Relaxed structures from a DFT study of N on O's site in a stack of amorphous SiO2 between W(110) electrodes with 1.8 more O per nm²

They can include metastable forms and reference structures, such as a clean host or a free molecule. Learned potentials proposed many of the starting structures, and made any amorphous part.

A periodic cell (NO87Si42W80), relaxed in r2SCAN:
210
Lattice="10.3903 0 0 -0.9665 10.9352 0 -0.2517 0.1854 28.5245" pbc="T T T"
W 4.749 1.234 0.041
W 7.154 3.405 0.02
W 4.343 6.806 0
W 1.369 10.193 0.006
W 9.175 10.77 0.042
W 9.833 2.643 0.052
W 1.885 4.681 0.064
W 6.98 6.119 0.071
W 1.545 7.509 0.072
W 9.43 8.035 0.088
W 4.089 9.553 0.065
W 3.535 0.319 2.204
W 0.906 0.956 2.221
W 8.627 1.659 2.179
W 5.977 2.375 2.223
W 3.328 3.032 2.221
W 0.656 3.681 2.216
W 8.405 4.383 2.21
W 5.721 5.082 2.21
W 3.083 5.775 2.215
W 0.43 6.414 2.231
W 8.161 7.097 2.194
W 5.486 7.824 2.22
W 2.839 8.52 2.222
W 0.187 9.169 2.245
W 7.902 9.848 2.192
W 5.252 10.571 2.255
W 7.179 3.368 4.448
W 9.598 5.424 4.432
W 4.273 6.799 4.446
W 6.705 8.837 4.443
W 7.416 0.645 4.469
W 4.762 1.324 4.476
W 2.115 1.997 4.458
W 9.836 2.678 4.473
W 4.508 4.061 4.469
W 1.865 4.733 4.459
W 6.938 6.098 4.456
W 1.633 7.468 4.464
W 9.363 8.162 4.455
W 4.027 9.544 4.473
W 1.381 10.21 4.471
W 9.116 10.893 4.458
W 3.567 0.285 6.742
W 0.894 0.971 6.729
W 8.634 1.676 6.726
W 3.319 3.03 6.716
W 0.651 3.71 6.661
W 8.38 4.391 6.701
W 5.725 5.083 6.681
W 3.044 5.768 6.732
W 0.411 6.431 6.697
W 8.154 7.148 6.659
W 5.465 7.827 6.664
W 2.825 8.498 6.694
W 0.201 9.141 6.713
W 7.931 9.898 6.678
W 5.246 10.566 6.74
W 5.966 2.352 6.759
W 4.228 6.882 8.75
W 2.011 2.009 8.843
W 9.63 5.389 8.792
W 6.94 6.152 8.84
W 6.721 8.818 8.796
W 9.783 2.713 8.932
W 7.178 3.414 8.852
W 1.844 4.74 8.884
W 9.356 8.156 8.904
W 1.463 10.12 8.883
W 9.139 10.789 8.892
W 4.748 1.35 9.048
W 4.463 4.016 9.039
W 4.102 9.49 8.984
W 7.4 0.637 9.064
W 1.611 7.48 9.225
O 3.006 0.7 10.05
O 0.418 1.477 10.337
O 6.201 4.653 10.294
O 8.217 2.479 10.462
O 3.177 4.793 10.597
O 4.524 2.701 10.74
Si 7.56 7.785 10.948
Si 6.055 9.925 10.937
O 1.395 7.379 11.139
O 9.211 7.558 11.246
O 4.398 9.681 11.334
Si 6.883 5.567 11.545
Si 3.441 3.545 11.648
Si 0.746 1.898 11.922
O 2.082 2.763 11.94
Si 8.373 3.017 12.037
O 6.909 8.917 11.996
O 8.06 4.602 12.107
Si 0.172 7.575 12.194
O 9.912 2.798 12.434
O 5.742 5.883 12.623
O 0.12 9.043 12.813
O 0.898 0.633 12.858
Si 3.856 10.036 12.859
O 2.308 10.442 12.86
O 7.394 2.244 13.014
O 3.971 4.049 13.067
O 5.659 0.403 13.255
O 0.202 6.522 13.44
Si 0.807 10.343 13.435
Si 4.862 5.192 13.799
O 4.2 8.81 13.818
Si 6.779 1.194 14.082
O 3.987 6.297 14.523
O 7.917 0.179 14.604
O 2.003 7.84 14.773
O 5.817 4.504 14.851
Si 3.607 7.805 14.942
Si 0.674 6.945 14.971
O 0.723 10.344 15.035
O 6.095 1.959 15.312
O -0.401 7.96 15.601
Si 6.063 3.428 16.014
O 0.929 5.761 16.014
Si -0.133 9.472 16.121
Si 7.516 11.003 16.128
O 8.793 10.074 16.212
O 4.065 8.287 16.383
O 7.56 3.79 16.494
O 8.909 1.531 16.589
O -0.16 3.644 16.873
O 4.918 3.401 17.127
O 6.397 10.384 17.076
Si 8.792 3.004 17.179
Si 0.915 4.764 17.297
O 2.409 4.211 17.473
O 0.639 9.509 17.517
O 5.131 0.412 18.028
Si 4.158 7.814 17.975
N 4.854 6.357 18.1
Si 3.694 3.546 18.198
Si 5.477 10.453 18.379
O 2.596 8.034 18.531
O 3.207 2.059 18.645
O 8.445 2.95 18.736
O 0.381 5.374 18.715
O 5.008 8.981 18.777
Si 1.474 9.142 18.853
Si 4.052 0.805 19.179
Si 5.23 5.559 19.467
O 2.101 10.502 19.47
O 7.207 0.251 19.627
O 4.234 4.236 19.555
O 6.761 4.933 19.568
Si 7.804 3.785 19.963
O 0.41 8.627 19.967
Si 0.181 5.009 20.288
O 4.925 1.15 20.517
O 1.343 3.949 20.737
O 9.105 4.446 20.669
Si 6.519 1.15 20.799
O 7.098 2.657 20.89
O 5.004 6.403 20.868
O 0.351 6.318 21.199
Si 0.257 7.903 21.394
O 4.084 8.716 21.974
Si 5.099 7.433 22.068
O 9.241 8.309 22.092
O 6.846 0.473 22.243
Si 1.959 3.64 22.194
O 2.877 2.305 22.308
O 6.636 7.888 22.285
O 1.473 8.273 22.391
O 2.393 10.697 22.581
O 2.858 4.874 22.704
O 9.264 1.448 22.846
Si 2.756 9.146 22.792
Si 7.951 8.413 23.042
O 0.694 3.41 23.207
Si 8.049 0.46 23.3
Si 2.833 1.066 23.351
O 4.623 6.694 23.436
O 7.686 9.926 23.521
O 1.268 0.93 23.83
Si 0.077 2.033 23.772
Si 3.79 5.409 23.884
O 4.875 4.311 24.393
O 8.24 7.579 24.421
O 2.995 8.901 24.389
O 3.751 1.248 24.692
O 7.526 1.008 24.76
O 7.368 3.628 24.967
O 2.849 5.788 25.142
O 9.736 2.368 25.204
Si 8.145 2.311 25.477
Si 6.066 4.448 25.454
O 6.525 5.997 25.678
Si 7.898 6.863 25.8
Si 2.558 8.856 25.911
Si 3.382 1.022 26.278
O 1.544 7.616 26.316
O 1.824 10.283 26.321
O 1.928 1.845 26.436
O 9.104 5.945 26.378
Si 2.139 5.993 26.571
O 5.566 3.866 26.891
O 3.87 8.555 26.863
O 7.955 2.32 27.135
O 7.576 7.895 27.087
O 7.31 10.593 27.365
W 1.806 2.179 28.297
W 9.411 5.523 28.258
W 7.103 0.831 28.506
W 4.268 4.346 28.505
W 6.467 9.093 28.501

A periodic cell (NO87Si42W80), relaxed in HSE06:
210
Lattice="10.3903 0 0 -0.9665 10.9352 0 -0.2517 0.1854 28.5245" pbc="T T T"
W 7.163 3.398 0.038
W 4.535 4.149 0.009
W 4.349 6.8 0.026
W 1.372 10.177 0.023
W 4.746 1.217 0.069
W 9.829 2.632 0.065
W 1.896 4.675 0.085
W 6.995 6.11 0.083
W 1.545 7.495 0.088
W 9.434 8.017 0.11
W 4.083 9.537 0.08
W 9.175 10.762 0.059
W 3.534 0.308 2.213
W 0.905 0.941 2.23
W 8.634 1.648 2.183
W 5.979 2.361 2.232
W 3.334 3.022 2.235
W 0.659 3.671 2.215
W 8.408 4.367 2.22
W 5.729 5.071 2.221
W 3.09 5.766 2.226
W 0.437 6.402 2.247
W 8.167 7.079 2.2
W 5.49 7.811 2.227
W 2.842 8.511 2.231
W 7.902 9.833 2.198
W 0.19 9.154 2.255
W 5.254 10.56 2.26
W 7.186 3.356 4.447
W 9.606 5.413 4.431
W 4.277 6.79 4.444
W 6.71 8.825 4.442
W 7.419 0.632 4.468
W 4.768 1.312 4.475
W 2.12 1.987 4.455
W 9.841 2.666 4.476
W 4.512 4.051 4.471
W 1.87 4.721 4.461
W 6.942 6.086 4.461
W 1.64 7.456 4.467
W 9.367 8.153 4.46
W 4.029 9.533 4.474
W 1.385 10.2 4.471
W 9.122 10.882 4.457
W 3.574 0.273 6.733
W 0.902 0.96 6.724
W 8.642 1.664 6.716
W 3.323 3.017 6.704
W 0.658 3.699 6.654
W 8.382 4.381 6.697
W 5.728 5.075 6.674
W 3.046 5.76 6.731
W 0.411 6.419 6.687
W 8.155 7.139 6.654
W 5.468 7.815 6.661
W 2.829 8.487 6.683
W 0.207 9.129 6.707
W 7.937 9.892 6.675
W 5.252 10.557 6.732
W 5.975 2.344 6.751
W 4.228 6.88 8.735
W 2.018 1.996 8.828
W 7.186 3.404 8.829
W 9.635 5.381 8.777
W 6.955 6.155 8.836
W 6.72 8.819 8.781
W 9.789 2.701 8.911
W 1.852 4.736 8.861
W 9.358 8.147 8.882
W 1.466 10.118 8.86
W 9.14 10.783 8.882
W 4.74 1.348 9.032
W 4.465 3.998 9.018
W 4.108 9.482 8.97
W 7.412 0.634 9.057
W 1.607 7.476 9.234
O 3.014 0.693 10.026
O 6.197 4.638 10.245
O 0.439 1.479 10.308
O 8.225 2.452 10.427
O 3.192 4.79 10.561
O 4.53 2.698 10.711
Si 7.565 7.809 10.92
Si 6.041 9.928 10.918
O 1.379 7.383 11.124
O 9.202 7.589 11.254
O 4.387 9.685 11.32
Si 6.896 5.55 11.487
Si 3.454 3.551 11.618
Si 0.767 1.906 11.894
O 2.103 2.765 11.925
Si 8.392 3.002 11.998
O 6.894 8.916 11.972
O 8.056 4.579 12.06
Si 0.166 7.597 12.19
O 9.934 2.815 12.384
O 5.774 5.891 12.573
O 0.902 0.648 12.84
O 0.157 9.065 12.799
Si 3.859 10.06 12.845
O 2.32 10.492 12.865
O 7.447 2.221 12.995
O 3.991 4.075 13.025
O 5.691 0.415 13.211
O 0.197 6.549 13.438
Si 0.82 10.371 13.43
Si 4.884 5.219 13.75
O 4.187 8.849 13.822
Si 6.79 1.201 14.063
O 4.012 6.331 14.46
O 7.896 0.178 14.624
O 5.831 4.536 14.81
O 2.013 7.833 14.778
Si 3.616 7.818 14.931
Si 0.673 6.961 14.97
O 0.731 10.362 15.028
O 6.085 1.992 15.262
O -0.394 7.985 15.594
Si 6.064 3.457 15.97
O 0.908 5.776 16.014
Si -0.129 9.496 16.115
Si 7.518 11.02 16.137
O 8.801 10.101 16.194
O 4.077 8.277 16.373
O 7.56 3.807 16.455
O 8.904 1.553 16.578
O -0.17 3.663 16.874
O 4.918 3.439 17.077
O 6.43 10.396 17.112
Si 8.78 3.026 17.162
Si 0.915 4.773 17.291
O 2.409 4.222 17.443
O 0.623 9.53 17.52
O 5.154 0.428 18.029
Si 4.153 7.829 17.973
N 4.832 6.371 18.115
Si 3.705 3.571 18.16
Si 5.488 10.462 18.396
O 2.591 8.075 18.515
O 3.229 2.079 18.596
O 8.405 2.979 18.711
O 0.406 5.37 18.72
O 5.005 8.993 18.773
Si 1.47 9.175 18.85
Si 4.061 0.831 19.159
O 2.096 10.541 19.446
O 4.243 4.234 19.529
Si 5.218 5.572 19.473
O 6.754 4.963 19.588
O 7.201 0.25 19.656
Si 7.793 3.806 19.955
O 0.419 8.665 19.981
Si 0.182 5.02 20.29
O 4.919 1.177 20.504
O 9.107 4.447 20.648
Si 6.509 1.172 20.804
O 1.335 3.97 20.773
O 7.098 2.673 20.881
O 4.978 6.394 20.886
O 0.32 6.343 21.182
Si 0.243 7.924 21.396
O 4.072 8.699 22.018
Si 5.084 7.413 22.092
O 9.227 8.325 22.1
Si 1.94 3.629 22.225
O 6.822 0.512 22.257
O 2.85 2.29 22.331
O 6.627 7.853 22.307
O 1.456 8.272 22.402
O 2.383 10.684 22.615
O 2.844 4.846 22.754
Si 2.739 9.132 22.826
O 9.253 1.431 22.867
Si 7.934 8.41 23.05
O 0.672 3.393 23.227
Si 8.023 0.462 23.311
Si 2.816 1.054 23.376
O 4.61 6.673 23.457
O 7.636 9.919 23.514
Si 0.062 2.016 23.791
O 1.254 0.918 23.855
Si 3.783 5.394 23.92
O 4.876 4.311 24.431
O 8.24 7.6 24.442
O 2.963 8.881 24.421
O 3.736 1.239 24.713
O 7.513 1.003 24.776
O 7.365 3.619 24.996
O 9.724 2.35 25.222
O 2.846 5.783 25.174
Si 8.135 2.3 25.499
Si 6.073 4.451 25.482
O 6.544 5.996 25.689
Si 7.903 6.871 25.814
Si 2.55 8.841 25.949
Si 3.395 1.009 26.302
O 1.535 7.603 26.349
O 9.12 5.955 26.38
O 1.828 10.275 26.354
O 1.934 1.831 26.461
Si 2.108 5.975 26.587
O 5.577 3.885 26.92
O 3.867 8.529 26.889
O 7.577 7.88 27.119
O 7.954 2.306 27.161
O 7.311 10.582 27.393
W 9.419 5.522 28.235
W 1.817 2.167 28.294
W 7.103 0.817 28.517
W 6.474 9.087 28.515
